Relaxed structures: Fm-3m Pd(111) on Pm-3n W(100)

15 cells of Pd(111) on 4 of W(100), with [31-4] along [010]; the film is strained by +3.4% and −0.5% in the plane and −1.1% along its normal. The learned potential PET-MAD placed the film on the substrate, for up to three pairs of terminations. DFT then relaxed up to 6 Å on each side of the interface, with the rest of the substrate held and the rest of the film rigid, and the same atoms of each slab alone.

The interface (Pd90W80), relaxed in r2SCAN+rVV10:
170
Lattice="10.0741 0 0 0 10.0741 0 0 0 38.4" pbc="T T F"
W 5.032 2.516 7.035
W 10.069 2.516 7.035
W 5.032 7.553 7.035
W 10.069 7.553 7.035
W 0.002 0 7.998
W 5.039 0 7.998
W 0.002 5.037 7.998
W 5.039 5.037 7.998
W 2.521 1.248 8.238
W 7.558 1.248 8.238
W 2.522 3.786 8.239
W 7.559 3.786 8.239
W 2.521 6.285 8.238
W 7.558 6.285 8.238
W 2.522 8.823 8.239
W 7.559 8.823 8.239
W 0 2.517 9.414
W 5.037 2.517 9.414
W 0 7.554 9.414
W 5.037 7.554 9.414
W 1.252 0 10.664
W 6.289 0 10.664
W 2.519 2.519 10.686
W 7.556 2.519 10.686
W 1.252 5.037 10.664
W 3.79 5.035 10.664
W 6.289 5.037 10.664
W 8.827 5.035 10.664
W 2.519 7.556 10.686
W 7.556 7.556 10.686
W 3.79 10.072 10.664
W 8.827 10.072 10.664
W 0.001 2.517 11.951
W 5.038 2.517 11.951
W 0.001 7.554 11.951
W 5.038 7.554 11.951
W 0 0 13.19
W 5.037 0 13.19
W 2.519 1.259 13.19
W 7.556 1.259 13.19
W 2.519 3.778 13.19
W 7.556 3.778 13.19
W 0 5.037 13.19
W 5.037 5.037 13.19
W 2.519 6.296 13.19
W 7.556 6.296 13.19
W 2.519 8.815 13.19
W 7.556 8.815 13.19
W 5.037 2.52 14.518
W 10.072 2.519 14.521
W 0 7.552 14.477
W 5.037 7.556 14.532
W 6.308 0.011 15.695
W 8.839 0.011 15.688
W 2.514 2.506 15.672
W 7.554 2.533 15.68
W 1.237 5.025 15.691
W 3.768 5.029 15.696
W 8.805 5.047 15.688
W 6.271 5.051 15.686
W 2.529 7.532 15.687
W 7.546 7.575 15.681
W 1.269 10.059 15.679
W 3.801 10.059 15.681
W 0.007 7.55 17.041
W 5.035 2.52 17.143
W 10.068 2.526 17.154
W 5.038 7.559 17.196
W 2.539 1.121 18.051
W 7.627 1.381 18.121
W 2.453 3.645 18.11
W 7.501 3.905 18.083
W 2.448 6.146 18.132
W 7.485 6.441 18.113
W 2.59 8.671 18.118
W 7.638 8.958 18.117
W 5.111 0.046 18.207
W 4.964 5.005 18.212
W 9.96 5.063 18.212
W 0.103 10.042 18.2
Pd 9.984 7.589 19.719
Pd 3.95 1.729 20.116
Pd 1.217 2.284 20.062
Pd 8.719 2.81 20.155
Pd 6.04 3.551 20.231
Pd 5.44 6.378 20.288
Pd 4.489 8.951 20.333
Pd 1.781 9.749 20.333
Pd 9.075 0.16 20.413
Pd 6.463 0.795 20.372
Pd 3.474 4.486 20.354
Pd 8.189 5.443 20.361
Pd 0.875 4.952 20.46
Pd 2.618 7.121 20.457
Pd 7.316 8.152 20.463
Pd 3.452 0.114 22.523
Pd 0.725 0.8 22.547
Pd 5.444 2.067 22.541
Pd 2.768 2.789 22.454
Pd 0.1 3.429 22.521
Pd 9.619 6.148 22.546
Pd 8.117 1.404 22.596
Pd 7.516 4.024 22.564
Pd 4.896 4.759 22.602
Pd 6.91 6.672 22.649
Pd 4.215 7.433 22.625
Pd 1.44 8.195 22.588
Pd 8.864 8.758 22.608
Pd 6.144 9.397 22.616
Pd 2.229 5.499 22.678
Pd 4.999 0.535 24.794
Pd 2.316 1.231 24.754
Pd 9.697 1.913 24.792
Pd 6.999 2.549 24.811
Pd 4.308 3.213 24.765
Pd 1.647 3.897 24.786
Pd 9.054 4.582 24.776
Pd 6.375 5.21 24.836
Pd 1.005 6.615 24.823
Pd 8.407 7.256 24.817
Pd 5.715 7.91 24.831
Pd 3.015 8.622 24.786
Pd 0.315 9.309 24.806
Pd 7.695 9.945 24.809
Pd 3.708 5.915 24.85
Pd 9.228 0.366 27.009
Pd 6.542 1.038 27.009
Pd 3.855 1.709 27.009
Pd 1.169 2.381 27.009
Pd 8.556 3.053 27.009
Pd 5.87 3.724 27.009
Pd 3.183 4.396 27.009
Pd 0.497 5.067 27.009
Pd 7.885 5.739 27.009
Pd 5.198 6.41 27.009
Pd 2.512 7.082 27.009
Pd 9.9 7.754 27.009
Pd 7.213 8.425 27.009
Pd 4.527 9.097 27.009
Pd 1.84 9.768 27.009
Pd 3.37 0.183 29.195
Pd 0.684 0.854 29.195
Pd 8.071 1.526 29.195
Pd 5.385 2.198 29.195
Pd 2.698 2.869 29.195
Pd 0.012 3.541 29.195
Pd 7.4 4.212 29.195
Pd 4.713 4.884 29.195
Pd 2.027 5.556 29.195
Pd 9.415 6.227 29.195
Pd 6.728 6.899 29.195
Pd 4.042 7.571 29.195
Pd 1.355 8.242 29.195
Pd 8.743 8.914 29.195
Pd 6.056 9.585 29.195
Pd 4.9 0.67 31.415
Pd 2.213 1.342 31.415
Pd 9.601 2.014 31.415
Pd 6.914 2.685 31.415
Pd 4.228 3.357 31.415
Pd 1.542 4.028 31.415
Pd 8.929 4.7 31.415
Pd 6.243 5.372 31.415
Pd 3.556 6.043 31.415
Pd 0.87 6.715 31.415
Pd 8.258 7.386 31.415
Pd 5.571 8.058 31.415
Pd 2.885 8.73 31.415
Pd 0.199 9.401 31.415
Pd 7.586 10.073 31.415

The strained slab of Fm-3m Pd(111) alone (Pd90), relaxed in r2SCAN+rVV10:
90
Lattice="10.0741 0 0 0 10.0741 0 0 0 25.6" pbc="T T F"
Pd 9.368 0.218 7.294
Pd 6.682 0.891 7.293
Pd 3.996 1.561 7.294
Pd 1.31 2.233 7.294
Pd 8.696 2.905 7.295
Pd 6.008 3.576 7.294
Pd 3.323 4.248 7.294
Pd 0.637 4.918 7.294
Pd 8.027 5.593 7.292
Pd 5.339 6.261 7.294
Pd 2.653 6.934 7.294
Pd 10.04 7.607 7.294
Pd 7.353 8.278 7.293
Pd 4.668 8.947 7.293
Pd 1.982 9.62 7.293
Pd 3.496 0.039 9.515
Pd 0.811 0.711 9.515
Pd 8.198 1.383 9.516
Pd 5.511 2.055 9.515
Pd 2.825 2.726 9.515
Pd 0.138 3.398 9.517
Pd 7.525 4.07 9.516
Pd 4.838 4.741 9.517
Pd 2.151 5.413 9.515
Pd 9.54 6.084 9.514
Pd 6.854 6.756 9.515
Pd 4.167 7.427 9.516
Pd 1.48 8.1 9.516
Pd 8.867 8.771 9.515
Pd 6.181 9.442 9.514
Pd 5.018 0.53 11.707
Pd 2.331 1.201 11.708
Pd 9.72 1.872 11.707
Pd 7.033 2.543 11.707
Pd 4.347 3.216 11.707
Pd 1.661 3.887 11.707
Pd 9.049 4.558 11.706
Pd 6.362 5.231 11.708
Pd 3.674 5.902 11.707
Pd 0.988 6.574 11.707
Pd 8.376 7.244 11.707
Pd 5.689 7.918 11.707
Pd 3.003 8.589 11.707
Pd 0.315 9.26 11.707
Pd 7.703 9.931 11.707
Pd 9.233 0.342 13.901
Pd 6.547 1.014 13.901
Pd 3.86 1.686 13.901
Pd 1.174 2.357 13.901
Pd 8.562 3.029 13.901
Pd 5.875 3.7 13.901
Pd 3.189 4.372 13.901
Pd 0.502 5.044 13.901
Pd 7.89 5.715 13.901
Pd 5.204 6.387 13.901
Pd 2.517 7.058 13.901
Pd 9.905 7.73 13.901
Pd 7.219 8.402 13.901
Pd 4.532 9.073 13.901
Pd 1.846 9.745 13.901
Pd 3.375 0.159 16.088
Pd 0.689 0.831 16.088
Pd 8.077 1.502 16.088
Pd 5.39 2.174 16.088
Pd 2.704 2.846 16.088
Pd 0.017 3.517 16.088
Pd 7.405 4.189 16.088
Pd 4.719 4.861 16.088
Pd 2.032 5.532 16.088
Pd 9.42 6.204 16.088
Pd 6.733 6.875 16.088
Pd 4.047 7.547 16.088
Pd 1.361 8.219 16.088
Pd 8.748 8.89 16.088
Pd 6.062 9.562 16.088
Pd 4.905 0.647 18.308
Pd 2.219 1.318 18.308
Pd 9.606 1.99 18.308
Pd 6.92 2.661 18.308
Pd 4.234 3.333 18.308
Pd 1.547 4.005 18.308
Pd 8.935 4.676 18.308
Pd 6.248 5.348 18.308
Pd 3.562 6.02 18.308
Pd 0.875 6.691 18.308
Pd 8.263 7.363 18.308
Pd 5.577 8.034 18.308
Pd 2.89 8.706 18.308
Pd 0.204 9.378 18.308
Pd 7.591 10.049 18.308

The interface (Pd90W80), relaxed in r2SCAN+rVV10:
170
Lattice="10.0741 0 0 0 10.0741 0 0 0 38.4" pbc="T T F"
W 2.52 2.518 7.27
W 7.557 2.518 7.27
W 2.52 7.555 7.27
W 7.557 7.555 7.27
W 3.787 0.003 7.391
W 8.824 0.003 7.391
W 1.271 5.031 7.394
W 3.787 5.04 7.391
W 6.308 5.031 7.394
W 8.824 5.04 7.391
W 1.271 10.068 7.394
W 6.308 10.068 7.394
W 0 2.517 8.254
W 5.037 2.517 8.254
W 0 7.554 8.254
W 5.037 7.554 8.254
W 0.002 0 9.728
W 5.039 0 9.728
W 2.518 1.267 9.722
W 7.555 1.267 9.722
W 2.521 3.767 9.722
W 7.558 3.767 9.722
W 0.002 5.037 9.728
W 5.039 5.037 9.728
W 2.518 6.304 9.722
W 7.555 6.304 9.722
W 2.521 8.803 9.722
W 7.558 8.803 9.722
W 0.001 2.519 10.895
W 5.038 2.519 10.895
W 0.001 7.555 10.895
W 5.038 7.555 10.895
W 1.259 0 12.198
W 3.778 0 12.198
W 6.296 0 12.198
W 8.815 0 12.198
W 2.519 2.519 12.198
W 7.556 2.519 12.198
W 1.259 5.037 12.198
W 3.778 5.037 12.198
W 6.296 5.037 12.198
W 8.815 5.037 12.198
W 2.519 7.556 12.198
W 7.556 7.556 12.198
W 5.037 2.51 13.418
W 10.073 2.52 13.422
W 0.005 7.55 13.405
W 5.043 7.557 13.418
W 2.518 1.263 14.741
W 0.004 5.027 14.709
W 5.035 5.031 14.707
W 7.566 6.294 14.735
W 7.565 8.799 14.732
W 0.004 10.07 14.687
W 5.041 10.067 14.73
W 7.547 1.256 14.76
W 2.511 3.768 14.755
W 7.551 3.76 14.76
W 2.531 6.302 14.779
W 2.539 8.806 14.768
W 5.021 2.509 15.913
W 10.052 2.512 15.925
W 0.039 7.545 15.885
W 5.051 7.549 15.921
W 1.273 0.003 17.155
W 6.271 4.992 17.198
W 8.811 5.008 17.201
W 1.239 5.06 17.235
W 3.782 5.052 17.233
W 8.858 10.04 17.183
W 2.481 2.513 17.323
W 7.631 7.539 17.292
W 6.315 10.046 17.252
W 3.813 10.068 17.29
W 7.522 2.481 17.4
W 2.573 7.574 17.444
W 0.031 7.477 18.313
W 4.97 2.611 18.352
W 10.052 2.636 18.38
W 5.22 7.417 18.354
Pd 2.546 4.037 19.613
Pd 7.35 5.903 19.577
Pd 8.77 0.474 19.714
Pd 1.248 9.482 19.732
Pd 3.316 1.349 19.811
Pd 9.969 4.983 19.774
Pd 6.094 1.022 19.918
Pd 6.785 8.609 19.892
Pd 3.877 8.884 19.898
Pd 8.025 3.128 20.027
Pd 4.235 6.116 20.11
Pd 1.799 6.835 20.071
Pd 5.524 3.968 20.233
Pd 0.856 1.962 20.485
Pd 9.221 7.821 20.495
Pd 6.172 6.732 22.073
Pd 2.71 0.048 22.174
Pd 7.512 1.397 22.208
Pd 4.867 2.07 22.192
Pd 1.463 5.32 22.234
Pd 5.378 9.471 22.161
Pd 10.053 0.469 22.343
Pd 9.599 3.328 22.309
Pd 8.847 5.958 22.265
Pd 3.472 7.436 22.291
Pd 2.322 2.781 22.357
Pd 6.942 4.07 22.387
Pd 4.167 4.737 22.397
Pd 0.858 8.028 22.401
Pd 7.954 8.808 22.436
Pd 4.303 0.508 24.448
Pd 5.048 7.898 24.444
Pd 1.627 1.153 24.479
Pd 9.018 1.805 24.503
Pd 6.345 2.513 24.503
Pd 1.018 3.834 24.524
Pd 8.423 4.496 24.54
Pd 5.719 5.236 24.515
Pd 2.989 5.89 24.52
Pd 0.307 6.493 24.517
Pd 7.687 7.156 24.494
Pd 2.35 8.577 24.523
Pd 6.957 9.938 24.536
Pd 3.711 3.18 24.556
Pd 9.677 9.169 24.558
Pd 8.551 0.307 26.719
Pd 5.865 0.979 26.719
Pd 3.179 1.65 26.719
Pd 0.492 2.322 26.719
Pd 7.88 2.994 26.719
Pd 5.193 3.665 26.719
Pd 2.507 4.337 26.719
Pd 9.895 5.008 26.719
Pd 7.208 5.68 26.719
Pd 4.522 6.351 26.719
Pd 1.835 7.023 26.719
Pd 9.223 7.695 26.719
Pd 6.537 8.366 26.719
Pd 3.85 9.038 26.719
Pd 1.164 9.71 26.719
Pd 2.693 0.124 28.905
Pd 0.007 0.795 28.905
Pd 7.395 1.467 28.905
Pd 4.708 2.139 28.905
Pd 2.022 2.81 28.905
Pd 9.409 3.482 28.905
Pd 6.723 4.154 28.905
Pd 4.037 4.825 28.905
Pd 1.35 5.497 28.905
Pd 8.738 6.168 28.905
Pd 6.051 6.84 28.905
Pd 3.365 7.512 28.905
Pd 0.679 8.183 28.905
Pd 8.066 8.855 28.905
Pd 5.38 9.526 28.905
Pd 4.223 0.611 31.125
Pd 1.537 1.283 31.125
Pd 8.924 1.955 31.125
Pd 6.238 2.626 31.125
Pd 3.551 3.298 31.125
Pd 0.865 3.969 31.125
Pd 8.253 4.641 31.125
Pd 5.566 5.313 31.125
Pd 2.88 5.984 31.125
Pd 0.194 6.656 31.125
Pd 7.581 7.327 31.125
Pd 4.895 7.999 31.125
Pd 2.208 8.671 31.125
Pd 9.596 9.342 31.125
Pd 6.91 10.014 31.125
